Relaxed structures: P42/mnm MnO2(110) on C2/m Ga2O3(100)

2 cells of MnO2(110) on 2 of Ga2O3(100), with [001] along [001]; the film is strained by +1.4% and −1.9% in the plane and −0.2% along its normal. The learned potential PET-MAD placed the film on the substrate, for up to three pairs of terminations. DFT then relaxed up to 6 Å on each side of the interface, with the rest of the substrate held and the rest of the film rigid, and the same atoms of each slab alone.

The interface (32 Ga, 28 Mn and 104 O atoms), relaxed in r2SCAN+rVV10:
164
Lattice="0 5.807 0 -6.0793 0 0 0 0 60.48" pbc="T T F"
O -4.562 1.219 7.776
O -1.522 1.219 7.776
O -4.56 4.522 7.794
O -1.52 4.522 7.794
Ga -3.042 5.777 8.053
Ga -0.002 5.777 8.053
Ga -4.56 2.866 8.654
Ga -1.52 2.866 8.654
O -3.04 2.854 9.716
O 0 2.854 9.716
O -3.04 5.8 9.944
O 0 5.8 9.944
Ga -4.559 5.769 10.958
Ga -1.52 5.769 10.958
Ga -3.042 2.958 11.664
Ga -0.002 2.958 11.664
O -4.561 4.153 11.799
O -1.522 4.153 11.799
O -4.561 1.573 11.869
O -1.521 1.573 11.869
O -3.04 2.749 13.688
O 0 2.749 13.688
O -3.04 0.141 13.776
O 0 0.141 13.776
Ga -4.559 1.353 13.856
Ga -1.52 1.353 13.856
Ga -3.04 4.341 14.663
Ga 0 4.341 14.663
O -4.559 4.299 15.702
O -1.52 4.299 15.702
O -4.559 1.485 15.786
O -1.52 1.485 15.786
Ga -3.04 1.442 16.825
Ga 0 1.442 16.825
Ga -4.559 4.431 17.633
Ga -1.52 4.431 17.633
O -3.04 5.643 17.712
O 0 5.643 17.712
O -3.04 3.035 17.8
O 0 3.035 17.8
O -4.559 4.206 19.629
O -1.52 4.206 19.629
O -4.559 1.599 19.717
O -1.52 1.599 19.717
Ga -3.04 2.811 19.797
Ga 0 2.811 19.797
Ga -4.559 5.799 20.605
Ga -1.52 5.799 20.605
O -3.04 5.756 21.644
O 0 5.756 21.644
O -3.04 2.943 21.727
O 0 2.943 21.727
Ga -4.559 2.9 22.766
Ga -1.52 2.9 22.766
Ga -3.04 0.081 23.574
Ga 0 0.081 23.574
O -4.559 1.293 23.654
O -1.52 1.293 23.654
O -4.559 4.492 23.742
O -1.52 4.492 23.742
O -3.028 3.078 25.639
O -0.009 3.078 25.64
O -3.028 5.667 25.564
O -0.01 5.667 25.565
Ga -4.558 4.272 25.755
Ga -1.519 4.285 25.752
Ga -3.007 1.466 26.5
Ga -0.029 1.466 26.501
O -4.558 1.435 27.453
O -1.519 1.438 27.576
O -4.557 4.385 27.683
O -1.519 4.387 27.705
Ga -6.072 4.373 28.758
Ga -3.043 4.373 28.759
Ga -4.557 1.462 29.318
O -6.033 0.201 29.628
O -3.082 0.201 29.632
Ga -1.517 1.462 29.575
O -6.035 2.727 29.608
O -3.08 2.728 29.612
O -1.508 1.466 31.624
O -1.506 4.368 31.648
O -5.697 0.012 32.731
O -3.39 0.011 32.737
O -5.697 2.917 32.73
O -3.39 2.918 32.735
Mn -1.504 2.934 32.767
Mn -1.504 5.803 32.767
Mn -4.544 4.368 32.945
Mn -4.544 1.464 32.958
O -1.503 1.465 34.041
O -1.503 4.368 34.045
O -4.545 1.465 34.746
O -4.545 4.368 34.735
O -2.695 0.012 35.923
O -0.315 0.012 35.924
Mn -1.505 1.465 35.881
O -2.695 2.917 35.923
O -0.315 2.917 35.924
Mn -1.505 4.368 35.896
Mn -4.545 0.013 35.966
Mn -4.545 2.917 35.966
O -4.545 1.464 37.135
O -4.545 4.368 37.135
O -1.504 1.464 37.803
O -1.504 4.368 37.803
O -5.729 0.002 39.014
O -3.358 0.025 39.011
Mn -1.504 0.013 39.014
Mn -4.544 1.464 39.014
O -5.729 2.905 39.014
O -3.358 2.928 39.011
Mn -1.504 2.916 39.014
Mn -4.544 4.367 39.014
O -1.505 1.464 40.225
O -1.505 4.368 40.225
O -4.544 1.464 40.893
O -4.544 4.368 40.893
Mn -4.544 0.013 42.104
O -2.69 0.002 42.104
O -0.319 0.025 42.101
Mn -1.504 1.464 42.104
Mn -4.544 2.916 42.104
O -2.69 2.905 42.104
O -0.319 2.928 42.101
Mn -1.504 4.367 42.104
O -4.545 1.464 43.316
O -4.545 4.368 43.316
O -1.504 1.464 43.983
O -1.504 4.368 43.983
O -5.729 0.002 45.194
O -3.358 0.025 45.191
Mn -1.504 0.013 45.195
Mn -4.544 1.464 45.195
O -5.729 2.905 45.194
O -3.358 2.928 45.191
Mn -1.504 2.916 45.195
Mn -4.544 4.367 45.195
O -1.505 1.464 46.406
O -1.505 4.368 46.406
O -4.544 1.464 47.073
O -4.544 4.368 47.073
Mn -4.545 0.012 48.227
Mn -4.545 2.916 48.227
O -2.704 0.013 48.292
O -0.306 0.013 48.288
Mn -1.505 1.464 48.35
O -2.704 2.917 48.292
O -0.306 2.917 48.288
Mn -1.505 4.368 48.35
O -4.545 1.464 49.468
O -4.545 4.368 49.468
O -1.505 1.463 50.212
O -1.505 4.367 50.212
Mn -4.544 1.464 51.253
Mn -4.544 4.367 51.253
O -5.674 0.013 51.556
O -3.413 0.013 51.553
Mn -1.504 0.013 51.593
O -5.674 2.917 51.556
O -3.413 2.917 51.553
Mn -1.504 2.917 51.593
O -1.505 1.465 52.657
O -1.505 4.369 52.657

The strained slab of P42/mnm MnO2(110) alone (28 Mn and 56 O atoms), relaxed in r2SCAN+rVV10:
84
Lattice="0 5.807 0 -6.0793 0 0 0 0 34.56" pbc="T T F"
O -1.504 1.465 6.815
O -1.504 4.368 6.815
O -5.69 0.013 7.871
O -3.395 0.013 7.872
Mn -1.503 0.013 7.922
O -5.69 2.917 7.871
O -3.395 2.916 7.872
Mn -1.503 2.917 7.922
Mn -4.543 1.464 8.117
Mn -4.543 4.368 8.117
O -1.503 1.465 9.219
O -1.503 4.368 9.219
O -4.543 1.464 9.903
O -4.543 4.368 9.903
Mn -4.543 0.013 11.137
O -2.695 0.013 11.094
O -0.311 0.013 11.094
Mn -1.503 1.464 11.052
Mn -4.543 2.916 11.137
O -2.695 2.916 11.094
O -0.311 2.916 11.094
Mn -1.503 4.368 11.052
O -4.543 1.464 12.311
O -4.543 4.368 12.311
O -1.502 1.464 12.979
O -1.502 4.368 12.979
O -5.728 0.001 14.19
O -3.357 0.025 14.187
Mn -1.502 0.012 14.19
Mn -4.542 1.464 14.19
O -5.728 2.905 14.19
O -3.357 2.928 14.187
Mn -1.502 2.916 14.19
Mn -4.542 4.367 14.19
O -1.504 1.464 15.402
O -1.504 4.368 15.402
O -4.542 1.464 16.069
O -4.542 4.368 16.069
Mn -4.542 0.012 17.28
O -2.688 0.001 17.28
O -0.317 0.025 17.277
Mn -1.502 1.464 17.28
Mn -4.542 2.916 17.28
O -2.688 2.905 17.28
O -0.317 2.928 17.277
Mn -1.502 4.367 17.28
O -4.543 1.464 18.492
O -4.543 4.368 18.492
O -1.502 1.464 19.159
O -1.502 4.368 19.159
O -5.728 0.001 20.37
O -3.357 0.025 20.367
Mn -1.502 0.012 20.371
Mn -4.542 1.464 20.371
O -5.728 2.905 20.37
O -3.357 2.928 20.367
Mn -1.502 2.916 20.371
Mn -4.542 4.367 20.371
O -1.504 1.464 21.582
O -1.504 4.368 21.582
O -4.542 1.464 22.249
O -4.542 4.368 22.249
Mn -4.543 0.012 23.404
Mn -4.543 2.915 23.404
O -2.702 0.013 23.468
O -0.305 0.013 23.464
Mn -1.504 1.464 23.526
O -2.702 2.917 23.468
O -0.305 2.917 23.464
Mn -1.504 4.367 23.526
O -4.544 1.464 24.645
O -4.544 4.367 24.645
O -1.503 1.463 25.389
O -1.503 4.367 25.389
Mn -4.542 1.464 26.43
Mn -4.542 4.367 26.43
O -5.673 0.013 26.732
O -3.411 0.013 26.729
O -5.673 2.917 26.732
O -3.411 2.917 26.729
Mn -1.502 0.013 26.769
Mn -1.502 2.917 26.769
O -1.503 1.465 27.833
O -1.503 4.369 27.833
